Relaxed structures: amorphous SiO2/HfO2 with an oxide layer of 75% Zr and 25% Te

Each slab has the added oxide between SiO2 below and HfO2 above. Learned potentials melted, quenched and relaxed it. DFT then relaxed only its middle, for up to 12 steps.

A slab (Hf24O112Si24Te2Zr6), relaxed in r2SCAN:
168
Lattice="10.5 0 0 0 10.5 0 0 0 29" pbc="T T F"
O 0.204 5.249 5.006
O 2.096 7.242 5.139
O 9.776 2.42 5.26
O 7.37 8.236 5.344
O 7.091 1.838 5.406
O 10 7.893 5.361
O 4.869 7.239 5.475
O 8.949 10.359 5.47
Si 0.604 6.722 5.626
Si 10.411 3.842 5.843
Si 8.625 1.405 5.892
Si 8.78 8.806 5.942
O 4.255 3.054 6.011
Si 3.409 7.758 5.984
O 3.461 9.398 6.008
Si 6.324 7.329 6.197
Si 5.748 2.313 6.293
O 1.421 3.504 6.425
O 7.015 5.874 6.386
O 5.224 0.851 6.815
O 9.135 4.276 6.755
Si 2.862 2.906 6.932
Si 3.783 0.12 7.039
O 2.651 1.291 7.002
O 6.499 3.457 7.165
Si 7.624 4.631 7.21
O 0.657 6.54 7.244
O 8.755 1.414 7.535
O 3.221 7.095 7.462
O 8.639 8.682 7.591
O 6.136 8.044 7.66
Si 1.826 6.92 8.285
O 3.176 3.6 8.391
O 3.758 9.966 8.5
Si 7.291 8.768 8.55
O 7.843 4.937 8.773
O 7.026 10.352 8.798
Si 8.129 1.031 8.968
O 1.59 8.376 8.957
O 2.154 5.831 9.413
Si 2.531 9.575 9.526
O 7.425 2.343 9.567
Si 2.318 4.234 9.611
O 0.809 3.72 9.824
O 1.472 0.267 9.87
O 9.328 0.55 9.939
O 7.785 8.143 9.94
Si 7.367 3.916 9.986
O 5.827 4.186 10.429
Si 0.168 0.448 10.828
O 3.203 3.847 10.915
O 3.256 9.182 10.915
O 8.389 4.084 11.215
Zr 10.277 3.591 11.507
Si 4.692 3.936 11.542
Si 7.788 7.786 11.519
O 6.405 6.917 11.579
O 0.342 1.751 11.759
O 1.599 7.397 11.928
O 0.002 9.778 11.944
O 9.08 6.967 12.031
Si 2.794 8.41 12.271
O 5.009 2.611 12.425
O 4.59 5.239 12.524
O 7.583 9.111 12.475
Si 5.319 6.683 12.72
O 4.198 7.827 12.829
O 0.597 4.673 12.882
Zr 0.234 6.618 13.159
Te 3.998 1.269 13.446
O 2.185 9.525 13.351
Si 0.555 9.762 13.483
O 7.752 1.699 13.672
Zr 7.365 10.295 14.011
O 5.42 0.159 14.117
O 6.133 6.564 14.106
O 10.408 8.433 14.177
O 2.169 6.61 14.319
O 0.068 0.488 14.395
O 6.454 3.907 14.689
Te 2.791 4.935 14.733
Si 7.719 2.882 14.792
O 9.102 3.693 14.751
O 3.618 2.203 14.933
Si 6.014 5.39 15.22
O 9.948 6.162 15.291
O 4.419 5.373 15.672
O 8.365 9.577 15.664
O 7.746 2.071 16.231
Zr 9.743 7.921 16.181
Zr 9.99 0.694 16.331
Hf 10.142 4.33 16.312
O 1.7 5.007 16.298
O 0.421 2.443 16.434
O 6.986 5.887 16.368
O 0.552 9.399 16.64
O 8.692 4.303 17.803
O 0.39 7.117 17.893
O 8.46 7.729 17.904
O 8.559 0.435 18.023
O 3.093 0.618 18.046
O 5.998 0.554 18.137
O 2.991 7.613 18.086
O 0.602 0.713 18.236
Hf 7.185 2.264 18.227
O 3.19 4.005 18.153
O 6.086 4.012 18.198
O 5.942 7.656 18.241
O 0.659 4.125 18.302
Hf 7.135 5.859 18.335
Zr 1.973 9.416 18.312
Hf 2.021 5.779 18.379
Hf 1.952 2.369 18.475
Hf 7.184 9.335 18.51
Hf 4.548 0.601 19.629
Hf 4.602 4.042 19.642
Hf 9.814 7.532 19.614
Hf 4.485 7.591 19.642
Hf 9.761 0.583 19.706
O 8.637 2.379 19.665
Hf 9.754 4.137 19.689
O 3.438 5.823 19.849
O 8.624 5.878 19.817
O 3.39 2.293 19.937
O 8.638 9.29 19.938
O 3.432 9.365 19.85
O 0.694 9.249 19.953
O 0.67 2.348 20.133
O 5.935 2.281 20.067
O 5.919 5.808 20.066
O 0.716 5.89 20.11
O 5.948 9.382 20.127
O 4.793 0.578 21.767
O 10.044 0.579 21.766
O 4.793 4.078 21.769
O 10.044 4.077 21.764
O 4.793 7.577 21.765
O 10.043 7.583 21.765
O 2.072 0.582 21.96
O 7.322 0.575 21.966
O 2.072 4.081 21.962
O 7.32 4.074 21.962
O 2.071 7.583 21.958
O 7.321 7.579 21.964
Hf 0.958 2.331 22.249
Hf 0.957 5.833 22.246
Hf 0.954 9.332 22.247
Hf 6.206 2.325 22.252
Hf 6.207 5.827 22.251
Hf 6.207 9.328 22.252
Hf 8.794 4.076 23.349
Hf 3.541 7.581 23.349
Hf 3.541 0.579 23.352
Hf 8.794 0.577 23.354
Hf 3.543 4.08 23.354
Hf 8.793 7.58 23.352
O 4.838 2.328 23.726
O 10.089 2.331 23.722
O 4.839 5.832 23.725
O 10.09 5.832 23.719
O 4.832 9.328 23.72
O 10.085 9.332 23.721
O 2.396 2.332 23.778
O 7.647 2.328 23.779
O 2.397 5.832 23.773
O 7.649 5.827 23.774
O 2.39 9.332 23.777
O 7.642 9.328 23.785

A slab (Hf24O112Si24Te2Zr6), relaxed in r2SCAN:
168
Lattice="10.5 0 0 0 10.5 0 0 0 29" pbc="T T F"
O 7.592 0.254 5.145
O 5.003 0.852 5.135
O 8.409 8.034 5.15
O 2.281 0.068 5.421
O 10.147 10.115 5.371
O 7.334 5.437 5.522
O 4.732 4.597 5.585
O 6.743 2.852 5.69
Si 8.635 9.6 5.672
Si 6.46 1.243 5.805
Si 3.574 0.929 5.933
O 3.147 2.494 5.888
O 2.041 4.934 5.858
O 9.927 5.965 5.955
Si 8.407 6.592 5.981
Si 6.264 4.363 6.14
Si 3.355 4.049 6.273
Si 0.918 10.482 6.319
Si 0.693 5.272 6.726
O 0.814 1.424 7.042
O 8.428 9.501 7.282
O 3.861 0.274 7.409
O 6.341 0.931 7.398
O 0.218 3.897 7.391
O 7.872 6.981 7.473
O 0.94 9.397 7.523
O 5.873 8.886 7.589
O 6.105 4.55 7.772
O 3.555 4.084 7.899
O 1.153 6.205 7.954
Si 7.405 8.448 7.977
Si 5.293 10.36 8.05
Si 0.314 2.493 8.132
O 9.287 2.164 8.525
Si 4.897 4.13 8.812
Si 0.511 9.386 9.134
O 1.299 2.456 9.447
O 5.43 2.773 9.507
Si 0.657 6.44 9.456
O 10.415 7.894 9.486
O 5.22 0.159 9.638
O 7.575 8.543 9.611
O 9.96 0.023 9.743
Si 9.035 1.384 9.89
O 4.56 5.274 9.891
O 10.228 5.215 10.036
O 1.871 9.571 9.985
O 7.51 0.997 10.062
O 2.073 6.52 10.182
Si 5.973 1.466 10.289
O 4.363 7.722 10.604
Si 3.584 6.294 10.655
Si 1.81 2.442 11.018
O 9.282 2.625 10.954
Si 9.947 4.106 11.221
O 7.358 6.529 11.238
Si 7.59 8.124 11.173
O 3.259 2.993 11.387
Si 2.149 9.96 11.547
O 1.536 0.973 11.691
O 0.9 3.615 11.775
Si 4.675 8.716 11.83
O 3.772 10.043 11.751
O 5.878 1.68 11.882
O 6.327 8.894 11.967
O 8.886 8.518 12.131
O 6.58 4.211 12.218
O 3.299 5.858 12.175
O 9.077 4.881 12.343
Si 7.548 5.488 12.492
O 1.597 8.813 12.558
Si 6.218 2.81 12.991
Zr 3.195 4.035 13.228
O 4.372 7.988 13.252
O 7.243 6.34 13.826
Zr 2.309 7.077 13.773
O 4.909 3.133 13.924
Te 9.632 8.987 13.902
O 1.222 5.211 13.95
O 7.279 2.433 14.137
O 2.176 2.761 14.301
Hf 6.096 8.262 14.395
O 0.148 7.544 14.475
Te 0.113 3.739 14.608
O 3.643 5.551 14.642
O 8.164 8.402 14.944
O 5.525 9.939 15.046
O 9.055 4.675 15.208
O 2.625 8.089 15.387
Hf 6.337 3.056 15.854
O 6.456 4.989 16.05
Zr 8.194 6.212 16.049
O 5.357 7.51 16.029
O 3.229 0.721 16.059
Hf 2.662 2.517 16.3
O 0.78 3.445 16.32
Zr 4.434 5.722 16.549
Zr 4.049 9.473 16.472
O 4.449 3.413 16.774
Hf 1.044 7.727 16.873
O 9.994 6.312 17.017
O 10.203 9.155 17.11
O 2.503 6.046 17.218
O 7.331 2.447 17.32
O 2.325 9.125 17.593
O 7.752 6.196 18.045
O 7.698 9.579 18.159
O 2.455 2.508 18.287
O 4.649 9.757 18.335
O 4.696 6.002 18.512
O 9.733 2.583 18.723
O 0.92 7.317 18.902
Hf 9.534 9.641 18.934
Hf 9.754 6.043 19.064
Hf 7.759 2.588 19.296
Hf 4.454 2.665 19.29
Zr 2.601 6.055 19.308
O 0.8 0.293 19.389
O 6.04 3.914 19.418
Hf 2.596 9.744 19.445
O 5.989 1.359 19.451
O 0.819 4.716 19.457
Hf 6.379 9.779 19.523
Hf 0.906 2.606 19.57
Hf 6.477 5.987 19.583
O 6.092 7.864 19.914
O 9.1 7.852 19.911
O 8.509 0.708 19.993
O 3.466 0.955 20.031
O 3.423 4.264 20.024
O 8.505 4.582 19.966
O 3.236 7.884 20.008
O 2.077 2.618 21.582
O 7.325 2.621 21.593
O 2.074 6.122 21.587
O 7.321 6.124 21.599
O 2.072 9.613 21.582
O 7.32 9.617 21.595
O 4.606 2.617 21.784
O 9.853 2.619 21.788
O 4.604 6.117 21.78
O 9.85 6.119 21.787
O 4.601 9.615 21.789
O 9.849 9.615 21.791
Hf 3.492 0.866 22.066
Hf 8.74 0.867 22.077
Hf 3.49 4.367 22.065
Hf 8.738 4.368 22.08
Hf 3.487 7.865 22.068
Hf 8.734 7.867 22.082
Hf 0.83 2.615 23.171
Hf 6.075 2.616 23.177
Hf 0.825 6.116 23.173
Hf 6.07 6.116 23.18
Hf 0.829 9.613 23.172
Hf 6.074 9.615 23.18
O 2.123 0.863 23.536
O 7.37 0.869 23.548
O 2.123 4.362 23.54
O 2.123 7.869 23.547
O 4.928 0.868 23.6
O 10.183 0.867 23.6
O 4.927 4.369 23.597
O 7.37 4.364 23.555
O 10.182 4.369 23.602
O 4.927 7.863 23.6
O 7.37 7.871 23.56
O 10.181 7.864 23.604

A slab (Hf24O112Si24Te2Zr6), relaxed in r2SCAN:
168
Lattice="10.5 0 0 0 10.5 0 0 0 30" pbc="T T F"
O 1.678 7.81 5.464
O 2.26 10.498 5.696
O 1.025 2.388 5.906
O 9.948 6.637 5.929
O 1.518 5.007 5.961
O 4.038 8.484 6.116
O 7.526 5.428 6.235
Si 1.042 6.544 6.245
Si 2.509 8.99 6.222
Si 2.102 1.363 6.572
O 3.497 2.172 6.561
O 5.747 3.474 6.636
O 5.216 6.1 6.596
O 5.687 0.768 6.721
Si 0.705 3.779 6.681
O 9.637 4.157 6.654
Si 9.001 5.64 6.783
Si 6.244 4.941 7.082
Si 4.938 7.596 7.124
Si 4.978 2.168 7.176
O 6.199 8.6 7.396
O 1.365 6.654 7.844
O 2.074 9.091 7.774
Si 6.011 10.142 7.863
O 1.629 1.094 8.12
O 0.963 3.523 8.283
O 8.922 6.267 8.275
O 7.383 0.137 8.531
O 4.189 7.248 8.492
O 9.574 1.588 8.58
O 6.573 4.87 8.689
O 4.911 2.234 8.819
Si 1.471 7.997 8.77
Si 0.591 2.062 8.923
O 4.709 10.22 8.889
O 10.448 8.305 9.197
Si 8.236 1.189 9.399
Si 4.672 0.995 9.904
O 7.585 2.577 9.867
Si 8.865 6.321 9.89
Si 6.942 4.062 10.039
Si 3.899 7.361 10.071
O 2.36 7.862 10.121
O 8.238 7.797 10.207
O 8.91 0.005 10.362
Si 9.406 8.941 10.392
O 0.892 2.019 10.498
O 3.076 3.548 10.644
O 8.04 5.094 10.584
O 4.078 5.888 10.617
O 3.288 0.99 10.722
O 10.257 6.127 10.748
O 5.855 0.928 11.039
O 4.821 8.275 11.049
O 5.713 3.918 11.069
Si 2.333 2.218 11.204
Si 4.218 4.479 11.326
O 9.868 8.822 11.947
Si 10.299 5.674 12.31
Si 6.239 0.64 12.603
O 0.284 4.161 12.562
Si 5.362 8.303 12.577
O 6.872 7.743 12.708
O 2.199 2.366 12.793
O 7.829 0.304 12.859
O 3.865 4.606 12.885
O 8.845 5.902 13.003
O 1.072 6.395 13.112
O 5.353 9.846 13.051
Zr 2.016 4.332 13.594
O 4.373 7.424 13.569
O 6.139 1.858 13.656
Si 7.781 6.851 13.733
Zr 9.268 9.624 13.694
O 0.861 9.667 14.026
O 9.96 1.363 14.143
Zr 1.959 7.792 14.414
O 6.664 6.006 14.577
O 8.678 7.888 14.593
Te 1.25 1.033 14.692
Hf 7.832 1.735 14.78
O 2.947 5.934 15.124
O 1.857 3.348 15.334
Te 4.896 6.413 15.326
O 3.048 8.979 15.546
O 8.288 10.411 15.492
O 7.975 3.602 15.636
O 4.937 4.565 15.889
O 0.783 7.69 15.954
O 9.755 5.427 16.41
O 0.941 0.514 16.5
O 6.8 1.578 16.512
Si 9.141 3.994 16.755
Zr 3.022 3.902 16.879
O 10.119 2.742 16.976
O 4.393 2.465 17.149
Zr 1.831 9.154 17.135
Hf 6.293 3.433 17.238
Hf 9.502 7.339 17.169
O 7.894 8.456 17.31
Hf 7.5 10.362 17.469
O 8.178 4.094 18.105
O 0.034 8.849 18.117
O 2.192 2.666 18.381
O 2.622 5.191 18.382
O 2.751 7.978 18.441
O 5.606 10.379 18.441
O 9.074 0.471 18.511
Hf 0.368 1.522 18.499
O 5.356 4.907 18.461
O 2.382 0.092 18.61
Hf 4.122 1.349 18.913
O 9.304 6.565 18.962
O 5.798 7.586 18.957
O 6.135 2.455 19.077
Hf 4.119 6.639 19.133
O 0.054 3.105 19.681
Zr 9.273 4.826 19.937
Hf 9.617 9.291 20.009
Hf 2.129 4.053 20.074
Hf 5.679 9.16 20.124
Hf 5.631 3.985 20.234
Hf 2.287 9.13 20.236
O 3.864 2.797 20.294
O 0.474 0.267 20.413
O 7.597 9.678 20.385
O 4.087 0.066 20.597
O 0.631 8.174 20.593
O 7.401 5.039 20.663
O 0.649 5.319 20.669
O 3.943 5.281 20.659
O 3.93 7.973 20.658
O 2.27 4.137 22.293
O 5.772 4.137 22.294
O 9.273 4.139 22.296
O 2.272 9.387 22.282
O 5.769 9.39 22.283
O 9.272 9.393 22.281
O 2.271 1.413 22.477
O 5.771 1.414 22.48
O 9.271 1.418 22.478
O 2.272 6.661 22.488
O 5.772 6.662 22.486
O 9.272 6.664 22.476
Hf 0.52 0.299 22.764
Hf 4.02 0.297 22.762
Hf 7.521 0.3 22.763
Hf 0.521 5.547 22.777
Hf 4.021 5.547 22.778
Hf 7.522 5.546 22.778
Hf 2.271 2.879 23.872
Hf 5.771 2.879 23.875
Hf 9.272 2.88 23.876
Hf 2.272 8.136 23.869
Hf 5.773 8.136 23.869
Hf 9.272 8.134 23.863
O 0.522 4.173 24.249
O 4.02 4.173 24.247
O 0.52 9.425 24.235
O 4.019 9.426 24.236
O 7.518 9.425 24.232
O 0.521 1.73 24.295
O 4.02 1.731 24.293
O 7.521 1.73 24.297
O 7.52 4.172 24.251
O 0.517 6.985 24.299
O 4.022 6.986 24.301
O 7.525 6.987 24.298

A slab (Hf24O112Si24Te2Zr6), relaxed in r2SCAN:
168
Lattice="10.5 0 0 0 10.5 0 0 0 30" pbc="T T F"
O 0.426 2.668 5.44
O 5.72 2.302 5.505
O 3.056 2.138 5.562
O 8.345 2.953 5.593
O 6.562 4.777 6.071
Si 6.883 3.196 6.2
Si 9.728 3.36 6.301
Si 4.426 1.811 6.353
Si 1.737 2.535 6.396
O 10.031 4.957 6.426
O 4.343 6.039 6.395
O 3.531 8.483 6.473
O 1.696 6.511 6.574
O 4.562 0.267 6.729
Si 3.181 6.99 6.975
Si 5.746 5.693 7.12
O 1.871 3.975 7.164
Si 0.891 5.282 7.266
O 1.403 1.349 7.472
O 6.633 6.939 7.608
Si 4.098 9.515 7.596
O 4.299 2.592 7.776
O 6.863 2.815 7.795
O 9.836 2.84 7.855
O 9.449 0.381 8.33
Si 0.095 1.511 8.428
O 5.412 4.876 8.481
O 5.341 8.984 8.485
Si 5.512 3.273 8.595
O 3.284 7.019 8.61
O 7.892 8.933 8.657
O 2.936 9.624 8.748
O 0.522 5.616 8.804
Si 6.588 8.017 8.812
Si 8.678 10.072 9.504
Si 2.846 8.255 9.676
O 0.524 1.696 9.967
O 5.445 2.739 10.078
O 6.478 7.165 10.154
O 1.44 7.626 10.222
Si 1.118 6.012 10.258
O 7.515 0.265 10.399
O 2.407 5.13 10.671
O 9.867 9.929 10.654
O 3.647 8.674 11.021
Si 0.088 0.79 11.237
O 6.866 4.625 11.265
Si 6.392 6.201 11.438
Si 6.035 3.234 11.489
O 0.073 5.739 11.516
Si 6.94 0.352 11.914
O 4.868 6.15 11.96
O 5.807 9.716 12.04
O 1.372 0.474 12.129
O 6.752 1.957 12.121
O 9.617 1.692 12.177
Zr 3.427 4.846 12.34
Si 4.236 9.42 12.342
O 7.427 6.929 12.439
O 4.804 3.457 12.476
O 3.789 0.48 12.641
Si 2.419 1.214 13.131
Si 0.294 5.816 13.12
O 7.867 0.117 13.23
O 2.328 2.872 13.16
O 1.879 5.891 13.505
Si 8.976 1.245 13.607
O 3.918 8.47 13.63
O 9.792 6.947 13.698
Si 8.168 6.771 13.844
O 10.457 4.448 14.055
O 7.946 5.196 14.28
O 8.546 2.624 14.398
O 9.998 0.459 14.534
O 3.95 5.066 14.503
O 2.196 0.726 14.66
Si 9.018 4.104 14.842
O 7.556 7.783 14.908
Zr 3.419 7.102 15.031
Te 5.447 3.664 15.224
Zr 2.065 3.846 15.163
O 3.813 2.729 15.598
O 1.686 7.788 15.711
Te 4.821 0.518 15.979
Zr 0.729 0.755 16.013
O 6.157 1.839 15.966
O 5.019 7.342 16.153
O 0.942 2.675 16.255
O 9.164 4.36 16.414
O 2.3 5.201 16.587
Zr 6.868 7.821 16.745
O 5.698 4.526 16.834
O 6.103 9.811 16.879
O 9.105 7.194 17.022
Hf 0.367 8.241 17.077
O 9.663 10.068 17.148
O 1.806 9.986 17.193
O 4.207 0.75 17.748
Zr 9.163 5.422 18.125
O 7.072 6.377 18.317
O 0.766 6.706 18.336
Hf 2.292 5.156 18.596
O 3.832 3.682 18.737
O 4.064 6.18 18.692
O 7.411 8.824 18.717
O 0.398 4.191 18.823
O 4.008 8.768 18.803
O 7.634 3.977 18.85
Hf 5.649 4.852 18.854
Hf 5.63 10.085 18.998
O 0.453 9.147 19.089
Hf 2.499 10.15 19.075
Hf 9.017 10.16 19.054
O 7.167 0.841 19.388
O 1.913 1.49 19.649
O 9.537 1.457 19.744
O 9.22 6.473 20.05
O 4.276 0.575 20.137
Hf 3.761 2.468 20.307
Hf 7.673 2.602 20.256
Hf 0.449 2.821 20.27
Hf 4.005 7.422 20.319
Hf 7.414 7.446 20.288
Hf 0.498 7.541 20.328
O 2.181 6.391 20.39
O 5.779 6.227 20.54
O 5.707 3.383 20.585
O 5.769 8.846 20.742
O 2.22 3.733 20.85
O 2.28 8.937 20.787
O 9.082 8.967 20.778
O 9.226 3.708 20.922
O 3.965 2.486 22.449
O 0.462 7.737 22.442
O 3.964 7.738 22.443
O 7.468 7.732 22.445
O 0.463 2.485 22.453
O 7.472 2.483 22.453
O 0.46 5.011 22.645
O 3.962 5.01 22.646
O 7.465 5.01 22.645
O 0.462 10.264 22.636
O 3.966 10.264 22.639
O 7.465 10.26 22.634
Hf 2.21 3.896 22.935
Hf 5.713 3.898 22.936
Hf 9.213 3.893 22.939
Hf 2.212 9.149 22.923
Hf 5.714 9.147 22.926
Hf 9.213 9.143 22.922
Hf 0.462 1.228 24.032
Hf 3.965 1.232 24.031
Hf 7.466 1.226 24.032
Hf 0.461 6.485 24.028
Hf 3.961 6.486 24.029
Hf 7.463 6.483 24.031
O 2.215 2.523 24.406
O 5.712 2.524 24.406
O 9.214 2.52 24.414
O 2.21 7.777 24.395
O 5.709 7.778 24.401
O 9.213 7.775 24.401
O 2.213 0.082 24.451
O 5.718 0.082 24.455
O 9.212 0.077 24.452
O 2.21 5.336 24.459
O 5.713 5.338 24.458
O 9.211 5.334 24.462

A slab (Hf24O112Si24Te2Zr6), relaxed in r2SCAN:
168
Lattice="10.5 0 0 0 10.5 0 0 0 30" pbc="T T F"
O 8.34 2.939 5.454
O 9.342 5.638 5.693
O 2.795 9.296 5.884
O 4.373 0.968 6.042
O 0.24 7.899 6.017
O 0.444 3.66 6.052
Si 9.357 4.074 6.14
O 2.63 5.498 6.158
O 7.881 7.636 6.414
O 5.598 9.187 6.464
O 5.832 3.13 6.582
Si 9.432 7.019 6.561
Si 4.148 9.952 6.589
O 2.979 3.093 6.659
Si 1.805 4.212 6.784
O 5.072 6.774 6.751
Si 1.552 8.604 6.757
Si 4.413 2.364 6.89
Si 7.42 2.819 6.862
Si 6.339 7.835 7.028
Si 3.541 6.37 7.206
O 8.438 3.956 7.538
O 2.469 7.542 7.621
O 0.802 9.751 7.62
O 7.462 1.465 7.795
O 9.897 6.681 8.101
O 1.189 4.68 8.24
O 3.784 10.035 8.182
O 4.423 2.023 8.478
O 3.766 5.393 8.481
O 6.7 7.83 8.606
O 9.77 1.144 8.846
Si 0.62 0.262 8.86
O 1.883 1.278 8.86
Si 3.447 0.871 9.043
Si 0.252 5.694 9.101
Si 8.202 1.289 9.25
O 6.026 4.175 9.672
Si 4.603 4.996 9.82
O 9.692 4.797 9.961
O 7.618 10.477 9.956
O 1.05 6.564 10.214
Si 6.481 7.366 10.154
O 0.595 9.839 10.176
O 7.913 2.475 10.27
O 5.146 6.442 10.401
O 7.847 6.59 10.473
O 3.885 1.052 10.594
O 3.725 3.919 10.703
Si 6.796 3.431 10.896
Si 8.768 5.454 11.115
O 6.47 8.599 11.213
Si 7.53 9.824 11.44
Si 4.031 2.459 11.462
Si 0.128 9.64 11.712
O 7.707 4.426 11.807
Si 0.791 6.745 11.821
O 9.032 9.305 11.793
O 5.683 2.663 11.855
O 9.795 6.137 12.168
O 0.844 8.293 12.25
O 7.074 0.281 12.644
O 0.572 0.402 12.578
O 1.934 6.013 12.65
O 3.071 2.144 12.674
O 1.164 3.745 13.687
Zr 1.388 1.775 13.768
O 3.755 4.562 13.853
Si 2.183 4.962 13.851
Zr 6.647 1.611 14.111
Te 7.955 7.316 14.376
O 4.186 7.211 14.608
O 10.14 1.877 14.747
O 4.819 1.982 14.733
O 7.686 3.109 14.705
O 4.414 9.927 14.696
O 6.846 5.92 14.904
O 9.531 6.522 14.948
Zr 4.884 5.445 15.187
O 1.879 5.643 15.329
Si 4.007 0.82 15.494
O 2.362 0.953 15.496
Si 4.049 8.529 15.495
O 7.809 8.464 15.831
O 7.359 0.81 15.875
Zr 8.997 2.462 16.113
O 2.575 8.712 16.13
Zr 0.31 6.085 16.394
O 5.233 8.377 16.618
O 9.8 4.324 16.857
O 4.552 4.673 16.906
O 4.682 0.649 16.951
Hf 6.697 9.739 16.967
Zr 1.208 9.881 17.037
O 10.143 0.817 17.096
O 0.08 8.112 17.055
O 0.488 6.05 18.543
O 8.141 9.468 18.509
O 2.625 10.198 18.535
O 8.413 2.65 18.609
O 5.691 2.656 18.685
O 3.174 2.732 18.794
O 3.196 6.175 18.841
O 8.482 6.2 18.8
O 5.689 6.261 18.761
O 5.685 9.85 18.79
O 0.443 2.738 18.854
Hf 4.505 4.36 18.883
Hf 4.441 1.051 18.999
Hf 9.729 4.404 19.021
Hf 9.712 7.893 18.995
O 0.213 9.74 18.971
Hf 9.807 1.096 19.11
Te 4.46 7.737 19.064
Hf 7.04 2.683 20.233
Hf 1.866 2.751 20.326
Hf 1.807 6.134 20.312
Hf 7.111 6.17 20.284
Hf 7.049 9.726 20.314
O 5.971 4.444 20.416
O 0.694 7.855 20.416
Hf 1.762 9.78 20.354
O 5.882 7.946 20.506
O 0.699 1.008 20.64
O 5.917 0.994 20.568
O 0.657 4.495 20.556
O 3.232 0.897 20.742
O 8.448 0.884 20.664
O 3.223 4.446 20.74
O 8.47 4.391 20.693
O 3.224 8.004 20.702
O 8.449 8.011 20.718
O 2.089 2.699 22.414
O 7.341 2.699 22.405
O 2.091 6.198 22.416
O 7.342 6.199 22.404
O 2.089 9.701 22.415
O 7.34 9.7 22.405
O 4.615 2.695 22.61
O 9.868 2.696 22.605
O 4.616 6.194 22.608
O 9.869 6.196 22.603
O 4.615 9.695 22.61
O 9.867 9.694 22.606
Hf 3.502 0.945 22.902
Hf 8.755 0.945 22.89
Hf 3.502 4.444 22.901
Hf 8.754 4.445 22.889
Hf 3.504 7.944 22.9
Hf 8.755 7.945 22.889
Hf 0.837 2.694 23.997
Hf 6.091 2.694 23.992
Hf 0.837 6.194 23.997
Hf 6.091 6.194 23.991
Hf 0.837 9.694 23.998
Hf 6.091 9.693 23.992
O 2.132 0.948 24.374
O 4.945 0.944 24.423
O 7.385 0.947 24.362
O 10.191 0.945 24.418
O 2.132 4.445 24.373
O 4.944 4.444 24.422
O 7.384 4.447 24.36
O 10.19 4.446 24.419
O 2.132 7.947 24.371
O 4.944 7.944 24.423
O 7.383 7.946 24.359
O 10.19 7.943 24.419
